Relaxed crystal structures

NaBiO3 (Pnma), relaxed in r2SCAN:
{"group": "Pnma", "cell": {"a": 5.734, "b": 8.023, "c": 5.615}, "sites": [["Na", "4c", 0.0499, 0.25, 0.4883], ["Bi", "4a", 0, 0, 0], ["O", "4c", 0.4564, 0.25, 0.6097], ["O", "8d", 0.1981, 0.5575, 0.6932]]}
